Relaxed structures: amorphous C70H30 at 2.452 g/cm³

A learned potential made each cell by melting and quenching, and DFT then relaxed it at 0 K.

A cell of the glass, at a fixed density (C89H38), relaxed in r2SCAN+rVV10:
127
Lattice="9.0851 0 0 0 9.0851 0 0 0 9.0851" pbc="T T T"
C 4.317 1.578 0.015
C 7.39 4.192 0.028
H 6.603 8.8 0.111
C 6.757 1.88 0.37
C 7.953 2.855 0.443
C 3.545 5.813 0.528
C 0.082 8.637 0.539
H 5.311 4.237 0.638
H 0.706 6.601 0.627
H 1.972 7.138 0.713
C 8.876 7.115 0.735
C 1.416 0.224 0.786
C 6.951 0.475 0.78
C 4.604 6.764 1.021
C 6.234 4.626 1.083
C 6.052 6.243 1.105
C 4.634 1.312 1.287
H 3.108 5.185 1.289
H 3.526 3.434 1.382
C 8.199 0.248 1.493
C 6.025 1.176 1.628
H 2.084 2.509 1.686
H 0.466 3.409 1.656
C 8.615 2.876 1.757
H 1.544 5.23 1.892
C 8.339 6.556 1.966
H 4.266 7.188 1.954
C 3.02 2.826 2.128
C 1.78 0.401 2.172
H 7.995 8.58 2.245
C 6.945 6.592 2.267
H 3.677 8.653 2.328
C 8.654 1.43 2.38
C 6.393 3.988 2.427
C 3.9 1.66 2.471
C 3.118 0.347 2.823
C 7.668 3.393 2.78
H 4.123 5.159 2.765
C 1.31 5.435 2.938
C 0.794 0.883 3.025
C 9.024 5.939 2.965
H 5.003 7.95 3.005
C 6.243 1.307 3.108
H 3.169 6.576 3.141
H 1.705 7.517 3.134
C 7.572 1.973 3.353
C 2.878 3.534 3.413
C 5.012 2.089 3.489
H 0.813 3.389 3.467
C 5.398 3.6 3.496
H 8.183 3.999 3.515
C 2.143 6.584 3.484
C 4.108 4.435 3.571
C 6.836 6.337 3.637
C 1.546 4.14 3.726
H 7.371 8.705 3.778
C 6.414 0.076 3.977
C 5.333 8.123 4.014
H 2.97 2.767 4.187
C 8.213 6.047 4.178
C 3.145 0.054 4.292
H 8.962 8.047 4.274
C 0.928 0.849 4.409
H 4.704 1.856 4.507
C 5.907 6.864 4.557
H 6.663 4.734 4.703
C 7.938 2.079 4.759
C 6.109 3.84 4.913
C 4.052 5.027 4.919
H 8.263 5.198 4.864
C 4.259 8.614 4.861
H 6.479 0.483 4.986
C 2.16 6.544 4.984
C 8.776 7.25 4.987
C 2.047 0.307 5.105
C 1.614 4.228 5.216
C 9.063 1.43 5.253
H 2.88 7.259 5.307
C 7.168 2.929 5.516
C 2.692 5.262 5.532
H 1.851 3.24 5.609
H 0.7 4.532 5.728
C 0.915 6.828 5.673
C 4.997 4.358 5.797
C 6.47 7.044 5.939
C 7.856 7.674 6.103
H 7.725 8.749 6.06
H 4.147 2.441 6.286
H 6.625 6.046 6.348
C 4.38 8.366 6.254
H 5.348 5.156 6.441
C 2.06 9.009 6.47
C 0.281 1.473 6.598
C 7.628 3.112 6.82
C 4.435 3.381 6.783
C 5.539 7.784 6.8
C 2.836 5.317 7.038
C 0.768 6.702 6.992
C 3.214 8.43 7.046
H 6.668 4.844 7.22
H 3.693 5.983 7.189
C 8.679 2.365 7.325
C 1.029 0.455 7.421
H 3.218 1.458 7.397
C 3.227 3.958 7.447
C 8.621 7.381 7.453
C 5.552 3.101 7.725
C 6.787 3.91 7.723
H 8.049 0.265 7.929
C 1.675 5.92 7.891
C 8.939 8.747 8.09
C 2.441 3.154 8.192
H 6.187 5.801 8.227
C 5.673 7.654 8.16
C 3.307 7.831 8.346
C 2.964 1.758 8.418
C 0.71 4.863 8.51
C 5.572 2.077 8.569
C 1.133 3.519 8.601
C 8.052 6.593 8.633
C 1.78 0.897 8.708
C 0.043 2.568 8.656
C 8.476 5.169 8.729
C 6.564 6.64 8.795
H 4.011 5.145 8.898
C 4.532 7.729 8.943
C 2.498 6.714 8.956

A cell of the glass, at a fixed density (C89H38), relaxed in r2SCAN+rVV10:
127
Lattice="9.0851 0 0 0 9.0851 0 0 0 9.0851" pbc="T T T"
C 3.273 0.118 0.045
C 5.265 5.776 0.127
C 2.645 6.95 0.141
H 4.806 0.941 0.184
C 6.791 5.516 0.162
C 2.147 0.863 0.493
C 8.116 1.733 0.465
C 6.371 7.979 0.529
C 0.333 6.157 0.568
C 3.76 7.866 0.584
C 6.96 4.029 0.657
C 5.634 1.189 0.843
C 8.054 3.199 0.896
C 5.666 3.632 0.966
H 8.737 8.882 1.028
C 7.092 6.718 1.133
C 1.788 6.214 1.158
C 1.525 3.639 1.301
C 4.904 4.881 1.274
C 5.076 2.473 1.414
C 8.547 6.744 1.429
C 8.38 0.668 1.562
C 2.351 4.827 1.576
C 5.991 9.021 1.622
C 3.612 4.332 1.743
H 3.83 7.833 1.664
C 1.696 0.953 1.755
H 1.991 2.803 1.803
C 0.07 3.602 1.826
C 3.915 2.921 2.137
H 8.908 4.57 2.258
C 1.526 7.135 2.33
H 5.208 8.653 2.279
H 3.61 0.427 2.368
C 0.385 1.142 2.426
C 6.38 6.383 2.419
C 7.17 0.305 2.451
C 0.203 7.299 2.527
C 5.561 5.344 2.56
C 2.695 0.861 2.748
H 6.918 1.241 2.945
C 0.048 2.532 2.907
C 3.224 2.235 3.299
H 6.035 2.644 3.256
C 2.374 7.687 3.355
H 1.67 3.787 3.495
C 0.544 0.311 3.723
C 6.657 7.082 3.685
C 8.87 8.096 3.694
C 7.406 8.385 3.655
H 4.187 4.498 3.845
H 3.09 5.771 3.769
C 2.111 0.054 3.852
H 4.729 0.856 3.92
C 5.247 4.625 3.861
H 7.391 5.128 3.89
H 5.661 7.384 4.019
C 2.364 3.244 4.104
C 5.864 3.237 4.139
C 3.064 6.802 4.072
C 8.988 2.553 4.238
H 0.44 5.357 4.16
C 4.042 1.563 4.399
H 3.08 3.997 4.38
H 6.852 3.385 4.567
C 7.045 5.869 4.614
H 0.031 7.546 4.608
C 9.011 1.147 4.815
C 6.887 0.007 4.871
C 2.923 0.638 5.073
C 5.688 5.396 5.092
C 5.001 2.477 5.159
C 0.259 5.053 5.197
C 7.611 1.003 5.32
C 0.18 3.49 5.338
H 5.037 6.247 5.278
H 5.919 8.814 5.269
C 1.703 2.903 5.444
C 3.028 7.275 5.43
H 5.665 1.774 5.617
C 8.033 5.665 5.709
H 3.903 4.178 5.816
H 2.268 4.96 5.845
C 3.564 8.574 5.767
C 1.989 1.482 6.008
H 0.855 8.761 5.985
C 0.665 0.743 6.092
C 1.384 5.532 6.102
H 2.178 3.516 6.181
C 4.595 3.454 6.25
H 8.247 6.597 6.223
C 1.987 6.885 6.178
C 5.788 4.59 6.414
C 7.602 1.781 6.599
C 8.249 3.233 6.556
C 7.37 4.643 6.748
H 1.744 7.482 7.041
C 4.139 8.632 6.996
H 4.448 6.595 7.118
H 5.929 7.5 7.07
C 8.74 0.877 7.246
H 5.607 1.224 7.236
H 5.378 5.188 7.234
C 2.702 1.629 7.354
C 3.664 2.888 7.386
C 4.928 7.484 7.517
H 8.556 7.738 7.509
C 6.445 1.815 7.583
C 1.098 5.241 7.553
H 6.092 2.823 7.72
C 0.004 3.081 7.717
C 3.499 0.464 7.826
C 8.126 8.693 7.763
C 0.992 3.885 8.006
H 1.965 5.616 8.033
C 7.695 5.411 8.054
C 9.003 5.73 8.346
C 0.134 1.764 8.357
C 3.262 3.663 8.385
H 3.758 4.627 8.528
H 3.13 6.265 8.545
C 1.669 1.799 8.578
C 7.127 8.851 8.647
H 1.93 7.54 8.665
C 6.818 1.224 8.92
C 1.911 3.277 8.948
C 5.054 7.299 9.04

A cell of the glass, at a fixed density (C88H38), relaxed in r2SCAN+rVV10:
126
Lattice="9.0521 0 0 0 9.0521 0 0 0 9.0521" pbc="T T T"
H 0.487 0.716 0.085
H 3.693 1.984 0.143
H 0.771 6.444 0.196
H 2.306 7.997 0.177
H 7.822 0.798 0.339
H 5.185 3.722 0.335
C 8.76 0.666 0.844
C 5.38 6.311 0.828
C 6.246 1.787 0.875
H 1.847 1.89 0.926
C 7.193 2.758 0.852
C 4.545 8.568 0.853
H 6.511 4.512 1.003
H 6.719 8.093 1.108
H 2.965 6.439 1.242
C 7.61 7.514 1.22
H 4.46 4.584 1.29
C 0.889 6.356 1.279
C 8.751 8.333 1.267
C 0.036 4.125 1.363
C 2.479 4.323 1.354
C 4.63 7.269 1.457
C 6.284 5.397 1.634
C 7.553 6.203 1.57
C 2.195 5.806 1.663
C 4.34 0.627 1.785
C 8.824 5.539 1.827
C 0.784 7.741 1.829
C 9.021 1.693 1.935
C 1.411 2.14 1.885
H 4.112 3.016 1.942
C 8.175 3.071 1.908
C 5.497 1.359 1.985
C 1.362 3.676 2.005
C 3.852 4.063 1.992
C 3.445 1.008 2.848
C 2.219 1.549 2.926
H 8.848 5.586 2.916
C 4.335 7.202 2.939
H 6.236 8.192 2.912
H 7.7 0.551 3.033
C 5.877 4.837 3.004
H 3.622 8.002 3.118
C 2.165 5.791 3.185
C 1.03 8.018 3.209
C 8.643 1.093 3.259
C 4.37 4.672 3.329
C 5.603 1.762 3.388
C 8.024 3.495 3.388
C 1.466 4.29 3.375
H 5.76 2.812 3.475
C 3.648 5.994 3.628
C 5.67 7.597 3.618
C 6.762 4.218 3.822
H 6.293 6.729 3.829
C 0.429 0.062 3.947
H 6.437 1.3 3.887
H 1.938 1.908 3.895
C 1.441 6.912 3.879
C 4.304 1.401 4.034
H 2.142 3.687 3.96
C 0.136 4.278 3.976
C 8.301 2.234 4.122
C 4.009 3.858 4.565
C 3.77 2.549 4.796
H 6.408 0.035 4.924
C 4.324 0.164 4.88
C 5.547 8.426 4.884
H 1.953 4.948 5.138
C 9.034 4.882 5.149
C 3.744 6.254 5.145
C 6.584 4.158 5.271
H 4.712 6.672 5.296
C 8.979 8.869 5.261
C 8.17 2.16 5.44
C 1.319 6.876 5.378
C 3.103 8.804 5.389
C 3.927 4.806 5.722
C 1.196 5.426 5.722
C 2.31 0.817 5.828
C 2.803 2.157 5.804
C 2.786 7.357 5.813
H 5.626 7.844 5.793
C 7.878 4.775 5.95
C 0.079 7.613 5.866
C 8.256 0.831 5.976
C 7.506 3.277 6.106
C 5.441 4.678 6.123
H 5.647 5.738 6.172
H 1.46 0.65 6.452
H 5.687 1.525 6.554
C 2.503 3.032 6.776
C 8.079 7.18 6.76
C 3.027 4.435 6.862
C 7.425 0.509 7.011
C 7.606 5.819 6.953
C 1.646 5.158 7.107
H 4.088 8.12 7.249
C 3.172 7.545 7.293
C 7.219 8.198 7.327
C 6.418 1.562 7.386
C 6.939 3.019 7.423
H 3.986 1.755 7.49
C 5.883 4.143 7.527
H 1.753 6.096 7.631
C 6.572 5.514 7.84
H 3.474 6.627 7.758
H 1.16 8.172 7.908
C 1.783 2.887 8.008
H 2.434 0.318 8.182
C 1.134 4.217 8.169
C 3.586 4.476 8.238
C 6.103 7.873 8.155
C 2.207 8.306 8.19
H 1.295 1.972 8.283
C 4.417 2.127 8.402
H 8.546 2.183 8.402
C 4.782 3.617 8.404
C 5.641 1.28 8.631
C 7.915 3.052 8.597
H 3.826 5.472 8.579
C 5.927 6.535 8.579
H 8.415 5.137 8.741
C 5.339 8.876 8.807
C 8.895 4.188 8.905
C 2.402 3.987 8.958

A cell of the glass, at a fixed density (C89H38), relaxed in r2SCAN+rVV10:
127
Lattice="9.0851 0 0 0 9.0851 0 0 0 9.0851" pbc="T T T"
C 2.923 3.915 0.045
C 8.016 1.581 0.059
H 1.91 7.846 0.055
H 6.233 5.803 0.158
H 3.902 7.348 0.207
C 3.794 1.641 0.273
C 2.525 2.482 0.262
H 0.286 3.152 0.283
C 6.652 1.125 0.5
C 8.314 3.003 0.503
C 8.999 0.559 0.556
C 6.662 4.939 0.64
C 4.445 8.214 0.569
C 8.193 8.306 0.582
C 3.354 0.223 0.666
C 0.355 6.352 0.731
H 4.361 5.197 0.944
C 1.44 5.477 0.895
C 6.789 8.702 0.893
H 5.858 4.322 0.973
C 4.675 2.341 1.236
H 2.15 2.369 1.308
C 3.55 4.554 1.298
C 5.923 1.868 1.508
H 7.2 5.311 1.498
C 8.84 7.358 1.537
H 0.21 0.787 1.559
H 3.015 0.263 1.698
C 2.508 5.542 1.767
C 4.911 7.831 1.911
C 8.273 3.303 1.995
H 2.226 7.616 2.038
C 4.352 3.483 2.132
C 6.254 8.002 2.075
H 8.971 4.117 2.152
H 7.3 3.691 2.271
H 5.304 3.982 2.313
H 1.268 0.331 2.432
C 2.731 6.795 2.543
C 8.331 6.905 2.746
C 6.247 1.723 2.847
C 4.164 7.051 2.761
C 8.512 2.211 2.915
H 1.511 3.892 2.899
C 6.943 7.154 2.951
H 4.535 0.814 3.303
C 7.519 1.345 3.262
H 0.928 5.738 3.382
C 1.282 0.685 3.457
H 3.261 4.887 3.484
C 8.964 5.909 3.509
H 2.283 6.75 3.542
C 4.203 2.889 3.577
C 4.831 6.206 3.613
C 5.083 1.651 3.731
C 0.61 2.033 3.683
C 2.86 2.4 3.705
C 1.622 3.173 3.709
C 6.219 6.191 3.691
C 2.622 1.077 3.828
H 0.802 7.75 3.771
C 7.603 0.342 4.249
C 3.984 5.188 4.239
C 6.864 5.077 4.33
C 8.298 5.063 4.37
C 0.88 8.644 4.386
H 6.618 0 4.509
C 4.676 3.907 4.63
H 0.268 1.877 4.713
C 3.12 0.167 4.791
C 6.149 3.988 4.798
C 8.578 8.763 4.897
C 1.366 3.885 5.107
C 5.153 1.362 5.196
C 8.951 4.103 5.159
C 2.106 8.471 5.218
C 3.121 5.747 5.27
C 6.81 2.999 5.582
H 4.285 3.547 5.582
C 1.996 5.145 5.617
H 4.281 7.444 5.647
C 4.159 0.582 5.685
H 7.903 6.889 5.671
H 1.928 1.875 5.807
C 8.179 3.203 5.895
H 5.928 8.333 5.903
C 6.223 1.819 5.992
C 8.055 7.921 5.996
H 6.093 6.301 6.126
C 1.878 2.896 6.16
C 3.58 6.801 6.173
H 0.799 0.573 6.515
H 2.892 3.162 6.459
C 2.351 7.712 6.465
C 6.761 8.467 6.586
C 1.262 5.603 6.787
C 8.738 2.476 6.903
C 1.128 6.976 6.946
H 8.037 5.15 7.05
C 3.816 0.511 7.083
C 6.768 0.866 7.053
H 4.239 5.017 7.098
C 5.868 6.294 7.191
C 8.98 7.894 7.218
C 4.364 6.086 7.283
C 0.242 0.284 7.4
C 0.969 2.922 7.354
H 4.678 2.418 7.549
H 6.309 5.378 7.532
C 2.868 8.72 7.471
C 8.139 1.313 7.572
C 0.799 4.496 7.772
C 6.517 7.564 7.792
C 4.507 1.448 8.034
C 8.47 4.951 8.023
H 6.851 3.561 8.117
C 5.847 0.803 8.314
H 3.61 3.927 8.28
H 3.94 6.233 8.268
C 1.516 2.034 8.417
C 8.021 7.465 8.356
C 1.04 0.645 8.617
C 8.637 6.211 8.737
C 7.518 4.071 8.824
C 5.767 8.44 8.834
C 2.257 8.829 8.81
C 1.691 4.66 8.9

A cell of the glass, at a fixed density (C89H38), relaxed in r2SCAN+rVV10:
127
Lattice="9.0851 0 0 0 9.0851 0 0 0 9.0851" pbc="T T T"
C 0.228 5.038 0.002
C 1.967 3.068 0.097
H 7.77 6.51 0.104
H 3.994 7.124 0.146
H 6.393 8.672 0.088
H 9.033 7.654 0.156
C 3.118 2.162 0.307
C 1.959 7.25 0.314
C 5.652 0.299 0.399
H 1.213 0.53 0.372
C 6.622 3.394 0.373
C 0.132 0.618 0.482
H 2.346 8.234 0.527
H 6.105 7.059 0.615
C 6.917 4.726 0.735
H 8.244 2.492 0.801
H 3.678 4.94 0.941
C 8.683 8.345 0.888
C 8.986 1.923 1.32
C 5.851 2.704 1.386
C 0.777 5.409 1.369
C 1.893 6.376 1.385
C 6.027 1.25 1.5
C 1.1 2.855 1.459
C 3.109 1.591 1.571
C 6.461 6.946 1.631
C 5.047 0.034 1.699
C 7.733 7.902 1.701
C 6.261 5.435 1.804
H 9.046 5.927 1.881
C 3.686 0.405 1.994
C 1.113 4.221 2.147
C 2.918 6.409 2.23
C 2.157 2.287 2.455
C 5.356 3.343 2.517
C 5.765 8.027 2.48
H 3.375 4.151 2.569
C 7.026 1.037 2.661
C 8.407 1.716 2.696
C 5.348 4.748 2.683
C 2.412 3.766 2.784
C 7.139 8.642 2.802
C 2.968 8.73 2.947
H 7.965 3.834 3.093
C 3.522 7.409 3.078
H 9.01 0.969 3.21
H 4.173 1.801 3.521
H 8.345 6.146 3.483
C 1.305 4.391 3.625
C 3.066 6.058 3.592
C 4.902 7.613 3.58
C 1.82 1.536 3.679
C 5.051 2.416 3.659
C 8.319 2.96 3.657
C 2.046 0.159 3.78
C 6.295 1.542 3.906
C 4.44 5.304 3.892
C 8.696 7.075 3.951
C 7.702 8.138 4.058
H 4.782 8.478 4.232
C 1.757 5.785 4.266
C 0.898 7.095 4.309
C 5.251 6.457 4.447
C 0.545 3.448 4.495
H 6.315 6.254 4.472
C 7.263 2.479 4.614
C 1.286 2.212 4.724
H 6.622 4.479 4.849
C 4.065 4.288 4.931
C 1.481 8.421 4.902
C 6.051 0.539 4.984
C 4.929 3.119 5.005
H 8.664 0.307 5.095
C 6.943 8.549 5.157
C 6.409 3.505 5.271
H 7.756 1.901 5.38
H 4.89 6.689 5.442
H 8.088 5.891 5.544
C 0.474 0.2 5.703
C 1.995 5.52 5.728
H 8.208 4.071 5.844
C 0.847 1.605 5.884
C 3.066 4.481 5.88
H 3.358 7.694 5.922
C 0.16 3.848 5.958
C 2.493 8.339 6.04
H 2.899 0.263 6.112
C 5.265 0.91 6.073
C 4.584 2.146 6.062
H 5.971 5.503 6.111
H 2.404 6.419 6.138
H 6.547 3.488 6.338
C 6.992 7.917 6.405
C 8.503 6.009 6.54
C 0.741 5.176 6.553
C 0.163 2.534 6.696
C 8.288 7.455 6.962
C 0.207 8.634 7.013
C 5.116 0.013 7.138
C 3.801 2.537 7.137
C 3.047 3.73 7.061
C 6.07 5.453 7.172
C 5.822 7.891 7.181
C 1.658 8.129 7.319
H 7.684 4.215 7.364
H 5.559 4.547 7.477
C 7.532 5.271 7.487
C 8.341 2.067 7.66
C 5.382 6.61 7.774
C 1.269 5.362 7.998
H 8.063 7.383 8.007
H 2.056 8.888 7.986
C 8.617 0.617 8.052
H 7.625 0.202 8.177
C 1.677 6.872 8.154
C 3.855 1.765 8.324
C 2.465 4.35 8.331
C 4.553 0.475 8.402
C 7.157 2.538 8.36
H 1.369 2.562 8.421
H 6.588 1.639 8.465
C 4.348 6.325 8.606
H 3.8 8.839 8.742
H 4.556 4.201 8.77
C 7.868 5.482 8.925
H 0.126 3.96 9.035
C 3.807 4.96 8.958

A cell of the glass, at a fixed density (C88H38), relaxed in r2SCAN+rVV10:
126
Lattice="9.0521 0 0 0 9.0521 0 0 0 9.0521" pbc="T T T"
C 8.764 3.74 0.015
C 2.299 6.745 0.002
C 7.53 4.521 0.211
C 1.775 8.119 0.178
C 6.261 7.352 0.304
C 5.113 8.28 0.636
C 3.48 4.872 0.74
H 0.074 1.255 0.862
H 8.604 6.845 0.921
C 4.265 1.452 1.031
C 1.914 3.099 0.952
C 0.726 3.84 1.025
C 2.507 5.974 1.039
C 4.862 5.476 1.072
H 6.844 7.071 1.131
C 5.336 0.57 1.173
H 4.483 7.802 1.386
C 7.268 4.9 1.478
C 4.325 2.716 1.626
C 3.161 3.655 1.618
C 1.269 8.559 1.576
C 0.047 0.552 1.685
C 6.58 0.947 1.737
H 4.643 6.308 1.71
C 7.701 0.064 1.918
C 6.706 2.343 1.874
C 5.616 3.196 1.911
C 5.873 4.699 1.913
H 7.688 2.76 1.99
C 8.63 6.815 2.015
C 2.307 0.134 2.427
C 0.465 4.476 2.361
C 8.313 5.369 2.414
C 2.07 6.372 2.387
C 0.921 7.331 2.411
C 7.64 7.822 2.621
H 6.629 7.44 2.736
C 0.443 1.275 2.898
H 5.822 5.115 2.904
H 0.206 3.611 2.995
C 2.86 4.191 3.036
C 1.66 5.088 3.056
C 3.229 7.07 3.057
C 3.283 8.48 3.081
C 1.794 1.13 3.209
H 7.949 5.365 3.441
H 0.861 7.673 3.452
H 7.64 1.708 3.632
H 2.618 3.311 3.581
C 4.17 6.326 3.691
H 7.959 7.994 3.658
C 8.677 1.708 3.826
C 4.151 0.197 3.928
H 4.776 4.217 3.947
C 3.915 4.862 3.888
H 6.621 3.1 4.045
H 1.385 5.286 4.093
H 6.6 0.911 4.231
C 2.363 1.64 4.354
H 6.215 4.981 4.378
C 5.125 7.098 4.387
C 5.191 8.501 4.403
C 3.757 1.48 4.545
H 0.059 6.842 4.772
C 6.328 0.145 4.911
H 3.506 4.782 4.889
C 0.105 2.063 5.143
C 1.548 2.465 5.141
C 6.759 2.86 5.087
H 1.941 8.125 5.243
C 6.363 5.283 5.404
H 0.327 8.972 5.447
C 4.336 2.32 5.529
C 5.617 6.518 5.544
C 7.857 5.352 5.591
C 8.447 6.692 5.628
H 7.707 7.472 5.588
C 8.092 2.962 5.782
C 8.674 4.313 5.85
H 3.361 6.106 5.813
C 5.761 2.453 5.871
C 2.068 3.456 5.925
H 5.918 4.526 6.019
C 6.888 0.028 6.118
C 0.193 0.799 6.068
C 1.085 4.516 6.163
C 2.391 7.981 6.221
C 3.512 3.278 6.306
C 1.369 5.813 6.452
C 2.649 6.522 6.516
H 4.545 0.434 6.562
C 5.224 7.205 6.733
C 0.237 6.646 6.848
C 7.94 0.784 6.856
C 1.289 0.962 7.047
C 7.76 2.329 7.133
C 6.27 8.219 7.102
C 4.873 8.643 7.146
C 2.279 9.008 7.132
H 0.535 7.621 7.174
C 6.215 2.481 7.311
C 4.093 3.917 7.399
H 6.905 5.236 7.418
H 8.811 6.101 7.664
H 5.869 1.601 7.859
C 3.145 6.203 7.894
C 5.484 3.664 7.966
C 4.531 6.73 8.003
H 7.771 7.129 7.985
H 3.81 1.639 8.089
C 1.042 1.925 8.073
C 8.868 2.7 8.126
H 2.194 4.36 8.181
C 7.889 0.171 8.271
C 3.207 4.732 8.267
C 6.39 4.881 8.298
C 7.11 7.929 8.254
C 4.276 8.211 8.436
C 2.904 8.896 8.509
H 0.908 8.2 8.601
H 8.862 0.076 8.679
H 7.375 0.903 8.872
C 5.533 6.051 8.907
C 3.257 1.263 8.965
C 2.048 2.123 9.041
H 5.246 3.291 8.955
